Relaxed surfaces of RbK2BiSe3 (P213)

Miller indices refer to the conventional cell with roughly a = 10.1 Å. A slab's termination, or an adsorbate's site, needn't be the most stable one. Unless it was free, the lattice is the bulk crystal's, which may come from another functional.

A (100) slab (8 Bi, 16 K, 8 Rb and 24 Se atoms), relaxed in r2SCAN+rVV10:
56
Lattice="9.8238 0 0 0 9.8238 0 0 0 35.0648" pbc="T T F"
Se 8.76 5.023 7.905
K 1.914 6.345 8.138
K 7.827 8.082 8.409
Se 4.765 7.557 9.159
Rb 5.697 4.188 9.433
Bi 4.513 0.288 9.868
Se 7.061 1.008 10.073
Se 2.211 3.856 10.154
Bi 9.484 4.684 10.399
Rb 0.645 0.837 10.946
Se 0.032 7.278 11.022
K 3.12 6.671 11.922
K 6.743 7.997 11.995
Se 3.853 0.014 12.432
Se 5.971 4.932 12.842
K 3.092 3.106 13.238
K 6.68 1.755 13.294
Se 0.026 2.212 14.068
Rb 9.163 5.623 14.286
Bi 0.365 9.483 14.776
Se 2.711 5.961 15.1
Se 7.629 8.767 15.05
Bi 5.271 5.253 15.399
Rb 4.225 9.123 15.804
Se 4.939 2.7 16.1
K 1.768 3.153 16.841
K 7.999 1.826 16.903
Se 1.045 9.814 17.336
Se 8.778 4.902 17.729
K 1.824 6.738 18.162
K 8.055 8.065 18.224
Se 4.885 7.612 18.964
Rb 5.599 4.211 19.261
Bi 4.552 0.341 19.666
Se 7.113 1.049 19.964
Se 2.195 3.855 20.015
Bi 9.459 4.571 20.288
Rb 0.661 0.711 20.779
Se 9.798 7.124 20.996
K 3.144 6.667 21.771
K 6.731 8.018 21.826
Se 3.853 0.02 22.223
Se 5.971 4.926 22.633
K 6.704 1.759 23.143
K 3.081 3.085 23.069
Se 9.792 2.366 24.042
Rb 9.179 5.749 24.119
Bi 0.339 9.596 24.666
Se 7.613 8.768 24.911
Se 2.763 5.92 24.992
Bi 5.311 5.2 25.197
Rb 4.127 9.1 25.632
Se 5.059 2.645 25.906
K 1.997 3.17 26.656
K 7.91 1.433 26.926
Se 1.064 0.112 27.16

A (110) slab (8 Bi, 16 K, 8 Rb and 24 Se atoms), relaxed in r2SCAN+rVV10:
56
Lattice="9.8238 0 0 0 13.893 0 0 0 29.4814" pbc="T T F"
Se 8.695 11.72 8.032
Rb 5.554 10.63 8.589
Se 7.462 2.9 8.882
Se 2.348 9.768 8.892
Bi 0.188 3.501 9.026
K 1.684 12.892 9.33
K 6.917 6.03 9.593
Bi 9.606 9.824 9.583
Rb 4.255 2.405 9.657
K 3.011 7.073 10.432
K 8.037 13.862 10.407
Se 0.101 5.738 10.459
Se 4.795 13.127 10.747
Se 1.053 1.822 10.934
Se 5.955 8.562 11.383
Se 9.808 11.248 11.895
Se 4.952 4.708 12.037
K 8.017 3.435 12.135
K 3.127 10.484 12.061
K 1.799 4.391 12.97
Rb 9.139 7.978 13.004
K 6.755 11.334 12.994
Bi 4.557 0.502 13.083
Bi 5.258 6.973 13.425
Se 7.128 0.762 13.745
Se 2.709 7.666 13.743
Rb 0.701 13.85 13.956
Se 3.904 12.341 14.636
Se 8.815 5.026 14.846
Rb 5.613 3.516 15.525
Se 2.217 2.711 15.736
Se 7.621 9.701 15.738
Bi 0.346 10.393 16.056
Bi 9.469 2.971 16.399
K 1.843 6.032 16.488
Rb 4.227 9.389 16.477
K 6.711 12.975 16.511
K 3.105 0.039 17.347
K 8.039 6.882 17.42
Se 0.04 12.658 17.444
Se 4.896 6.118 17.586
Se 1.043 8.804 18.098
Se 5.965 1.652 18.547
Se 9.707 4.239 18.734
K 7.923 10.293 19.049
Se 5.013 11.628 19.022
K 3.125 3.504 19.075
Rb 9.167 1.068 19.824
Bi 4.694 7.542 19.899
K 2.005 11.336 19.889
K 6.596 4.475 20.152
Bi 5.099 13.865 20.455
Se 2.55 0.573 20.6
Se 7.26 7.599 20.589
Rb 0.642 6.736 20.892
Se 3.783 5.646 21.449

A (111) slab (8 Bi, 16 K, 8 Rb and 24 Se atoms), relaxed in r2SCAN+rVV10 with the first 21 atoms held:
56
Lattice="13.893 0 0 6.9465 12.0317 0 0 0 25.9795" pbc="T T F"
K 14.788 3.494 10.897
K 9.525 9.51 10.897
K 17.366 11.06 10.897
Se 2.646 0.657 11.714
Se 12.001 1.963 11.714
Se 6.193 9.411 11.714
Rb 11.41 5.444 12.275
Rb 17.366 7.16 12.275
Rb 12.902 11.46 12.275
K 6.946 4.011 12.358
Se 14.72 5.324 13.622
Se 11.144 8.653 13.622
Se 15.815 10.086 13.622
K 9.438 1.438 13.697
K 3.473 3.139 13.697
K 7.928 7.454 13.697
Rb 0 0 13.893
Se 6.223 1.767 14.853
Se 9.251 4.505 14.853
Se 5.366 5.759 14.853
K 13.893 8.021 15.3
Se 10.939 0.657 7.97
Se 2.046 2.23 7.97
Se 7.855 9.145 7.97
K 16.091 5.485 8.071
K 10.598 7.386 8.071
K 14.99 11.193 8.071
Rb 6.946 4.011 8.521
K 0 0 9.212
Se 13.084 5.772 9.304
Se 16.245 8.445 9.304
Se 12.35 9.846 9.304
Bi 3.956 1.752 9.638
Bi 10.398 2.55 9.638
Bi 6.486 7.73 9.638
Bi 13.893 8.021 10.472
Se 8.059 1.525 10.596
Se 4.238 4.29 10.596
Se 8.543 6.217 10.596
Bi 13.43 3.674 15.225
Bi 17.889 9.794 15.225
Bi 10.36 10.595 15.225
Bi 6.946 4.011 16.044
Se 11.131 0.258 16.281
Se 1.605 2.263 16.281
Se 8.104 9.51 16.281
K 16.257 5.512 16.569
K 10.537 7.228 16.569
K 14.884 11.324 16.569
Se 13.044 5.296 17.31
Se 16.678 8.648 17.31
Se 11.958 10.119 17.31
Rb 4.385 1.313 17.646
Rb 10.564 3.141 17.646
Rb 5.891 7.578 17.646
K 0 0 17.802

A (210) slab (12 Bi, 24 K, 12 Rb and 36 Se atoms), relaxed in r2SCAN+rVV10:
84
Lattice="9.8238 0 0 0 21.9667 0 0 0 28.7751" pbc="T T F"
Bi 5.474 14.574 7.529
K 7.517 17.902 8.114
Se 4.486 17.078 8.33
Se 7.845 14.61 8.644
Rb 0.885 12.857 8.731
K 1.803 4.284 8.751
Se 4.276 12.726 8.905
Se 7.56 8.268 9.068
Se 6.112 20.871 9.125
Bi 0.26 8.844 9.401
K 1.485 17.287 9.352
Rb 4.357 7.629 9.724
Se 4.857 4.142 9.77
K 8.053 5.02 9.923
K 3.159 1.12 10.289
Se 0.078 2.263 10.325
K 6.868 11.357 10.438
Bi 5.027 18.988 10.517
Rb 9.223 20.996 10.542
Se 1.107 6.727 10.776
Se 2.61 19.948 10.902
Rb 5.365 15.38 11.245
Se 8.597 17.619 11.23
K 6.829 1.811 11.262
Se 0.132 10.675 11.341
Se 1.848 14.861 11.325
K 3.155 11.824 11.868
Bi 9.139 15.117 12.072
Bi 4.535 4.7 12.37
K 8.018 7.992 12.396
Se 4.947 9.066 12.672
Rb 0.681 4.012 13.131
Se 7.086 4.88 13.122
K 1.636 17.832 13.123
Se 3.944 2.271 13.284
Se 6.001 12.893 13.342
K 1.8 8.557 13.508
Se 7.607 21.599 13.612
Bi 0.34 0.257 14.043
Se 4.702 17.404 14.082
Rb 4.248 20.955 14.16
K 7.865 18.428 14.272
K 2.953 14.522 14.503
Rb 9.16 11.995 14.615
Bi 5.252 10.726 14.732
Se 9.614 15.547 14.693
Se 2.695 11.352 15.163
K 6.712 2.426 15.267
Se 1.089 20.057 15.433
Se 8.856 8.712 15.492
Rb 5.593 6.971 15.644
Se 2.174 6.103 15.653
K 6.548 15.118 15.652
Se 0.035 1.917 16.103
K 3.106 2.991 16.379
Bi 9.447 6.284 16.405
Bi 4.227 17.833 16.703
K 8.066 21.126 16.907
Se 5.044 0.308 17.434
K 1.917 9.173 17.514
Se 3.686 15.331 17.545
Rb 0.453 17.57 17.53
Se 6.76 18.089 17.45
Se 7.522 13.002 17.873
Se 6.019 4.257 18
Rb 4.311 11.954 18.233
Bi 0.115 13.962 18.258
K 1.956 21.593 18.337
Se 4.989 8.72 18.45
K 8.071 9.864 18.486
K 3.141 5.964 18.852
Se 9.769 6.842 19.005
Rb 9.269 3.354 19.051
Bi 5.172 2.139 19.374
K 6.397 15.663 19.424
Se 2.648 2.715 19.707
Se 1.2 12.079 19.65
Se 9.188 20.224 19.87
K 6.715 6.699 20.025
Rb 5.797 20.093 20.045
Se 2.933 18.34 20.131
Se 9.398 15.872 20.446
K 2.605 15.048 20.661
Bi 0.563 18.377 21.246
